Relaxed crystal structures

BiScTeO6 (P-31c), relaxed in r2SCAN:
{"group": "P-31c", "cell": {"a": 5.357, "c": 9.79}, "sites": [["Bi", "2b", 0, 0, 0], ["Sc", "2c", "1/3", "2/3", 0.25], ["Te", "2d", "2/3", "1/3", 0.25], ["O", "12i", 0.0244, 0.3778, 0.6401]]}

BiAlTeO6 (P-31c), relaxed in r2SCAN:
{"group": "P-31c", "cell": {"a": 5.078, "c": 10.037}, "sites": [["Bi", "2b", 0, 0, 0], ["Al", "2c", "1/3", "2/3", 0.25], ["Te", "2d", "2/3", "1/3", 0.25], ["O", "12i", -0.0024, 0.3725, 0.6447]]}

CoAl5Te3O18 (P321), relaxed in r2SCAN:
{"group": "P321", "cell": {"a": 8.28, "c": 4.318}, "sites": [["Co", "1a", 0, 0, 0], ["Al", "2d", "1/3", "2/3", 0.4867], ["Al", "3e", 0.3557, 0, 0], ["Te", "3f", 0.6869, 0, 0.5], ["O", "6g", 0.1009, 0.2213, 0.2301], ["O", "6g", 0.4297, 0.5423, 0.2555], ["O", "6g", 0.7827, 0.2285, 0.2723]]}

CoAl5Te3O18 (P42nm), relaxed in r2SCAN:
{"group": "P4_2nm", "cell": {"a": 4.451, "c": 26.204}, "sites": [["Te", "2a", 0, 0, 0], ["Co", "2a", 0, 0, 0.1115], ["Al", "2a", 0, 0, 0.2218], ["Te", "2a", 0, 0, 0.3334], ["Al", "2a", 0, 0, 0.445], ["Al", "2a", 0, 0, 0.555], ["Te", "2a", 0, 0, 0.6667], ["Al", "2a", 0, 0, 0.7784], ["Al", "2a", 0, 0, 0.8884], ["O", "4c", 0.3074, 0.3074, 0], ["O", "4c", 0.3046, 0.3046, 0.1103], ["O", "4c", 0.3041, 0.3041, 0.2229], ["O", "4c", 0.3067, 0.3067, 0.3335], ["O", "4c", 0.3037, 0.3037, 0.4441], ["O", "4c", 0.3036, 0.3036, 0.5561], ["O", "4c", 0.3072, 0.3072, 0.6675], ["O", "4c", 0.3037, 0.3037, 0.7775], ["O", "4c", 0.3037, 0.3037, 0.8894]]}

CoAl5Te3O18 (Cmm2), relaxed in r2SCAN:
{"group": "Cmm2", "cell": {"a": 6.294, "b": 18.883, "c": 8.736}, "sites": [["Te", "2a", 0, 0, 0], ["Co", "2a", 0, 0, 0.3337], ["Al", "2a", 0, 0, 0.6631], ["Te", "4e", 0, 0.3333, -0.001], ["Al", "4e", 0, 0.3333, 0.3342], ["Al", "4e", 0, 0.3329, 0.665], ["Te", "2b", 0, 0.5, 0.4986], ["Al", "2b", 0, 0.5, 0.1658], ["Co", "2b", 0, 0.5, 0.8338], ["Te", "4e", 0, 0.1661, 0.4997], ["Al", "4e", 0, 0.1664, 0.1637], ["Al", "4e", 0, 0.1666, 0.8342], ["O", "4e", 0, 0.1024, -0.0008], ["O", "4e", 0, 0.2311, -0.001], ["O", "4e", 0, 0.4358, 0.002], ["O", "4e", 0, 0.101, 0.3303], ["O", "4e", 0, 0.2314, 0.3315], ["O", "4e", 0, 0.4345, 0.3314], ["O", "4e", 0, 0.1012, 0.6677], ["O", "4e", 0, 0.2319, 0.667], ["O", "4e", 0, 0.4346, 0.6678], ["O", "4d", 0.1929, 0, 0.5011], ["O", "4d", 0.1965, 0, 0.168], ["O", "4d", 0.1955, 0, 0.8306], ["O", "8f", 0.3071, 0.1666, 0.4996], ["O", "8f", 0.3039, 0.1668, 0.1672], ["O", "8f", 0.3038, 0.1667, 0.8313]]}

Al5RhTe3O18 (Cmm2), relaxed in r2SCAN:
{"group": "Cmm2", "cell": {"a": 6.341, "b": 19.018, "c": 8.821}, "sites": [["Te", "2a", 0, 0, -0.003], ["Rh", "2a", 0, 0, 0.3332], ["Al", "2a", 0, 0, 0.6634], ["Te", "4e", 0, 0.3322, -0.0006], ["Al", "4e", 0, 0.3328, 0.3337], ["Al", "4e", 0, 0.3324, 0.6643], ["Te", "2b", 0, 0.5, 0.4964], ["Al", "2b", 0, 0.5, 0.1658], ["Rh", "2b", 0, 0.5, 0.8334], ["Te", "4e", 0, 0.1681, 0.4999], ["Al", "4e", 0, 0.1678, 0.1628], ["Al", "4e", 0, 0.166, 0.8338], ["O", "4e", 0, 0.1025, -0.001], ["O", "4e", 0, 0.2307, -0.0025], ["O", "4e", 0, 0.4335, 0.0098], ["O", "4e", 0, 0.105, 0.3293], ["O", "4e", 0, 0.2325, 0.3316], ["O", "4e", 0, 0.4348, 0.3306], ["O", "4e", 0, 0.1022, 0.6654], ["O", "4e", 0, 0.2322, 0.6683], ["O", "4e", 0, 0.4325, 0.659], ["O", "4d", 0.1974, 0, 0.509], ["O", "4d", 0.2013, 0, 0.1588], ["O", "4d", 0.1875, 0, 0.8278], ["O", "8f", 0.3067, 0.1677, 0.499], ["O", "8f", 0.3043, 0.1682, 0.1667], ["O", "8f", 0.3049, 0.1662, 0.8317]]}

CoAl5Te3O18 (C2/m), relaxed in r2SCAN:
{"group": "C2/m", "cell": {"a": 18.862, "b": 6.302, "c": 8.734, "beta": 90}, "sites": [["Te", "2a", 0, 0, 0], ["Al", "4i", 0.0001, 0, 0.3349], ["Te", "4i", 0.3333, 0, 0], ["Co", "4i", 0.3334, 0, 0.3345], ["Al", "4i", 0.3335, 0, 0.6653], ["Te", "2d", 0, 0.5, 0.5], ["Al", "4i", 0.4997, 0, 0.1643], ["Te", "4i", 0.1672, 0, 0.501], ["Al", "4i", 0.1669, 0, 0.1642], ["Al", "4i", 0.1666, 0, 0.8337], ["O", "4i", 0.1024, 0, -0.0009], ["O", "4i", 0.2308, 0, -0.001], ["O", "4i", 0.4357, 0, -0.0001], ["O", "4i", 0.102, 0, 0.3319], ["O", "4i", 0.2323, 0, 0.3309], ["O", "4i", 0.4344, 0, 0.3312], ["O", "4i", 0.1013, 0, 0.6679], ["O", "4i", 0.2323, 0, 0.6689], ["O", "4i", 0.4352, 0, 0.6688], ["O", "4h", 0, 0.1931, 0.5], ["O", "8j", 0.0002, 0.196, 0.1679], ["O", "8j", 0.1666, 0.307, 0.4977], ["O", "8j", 0.1665, 0.3037, 0.1674], ["O", "8j", 0.1667, 0.3037, 0.8317]]}
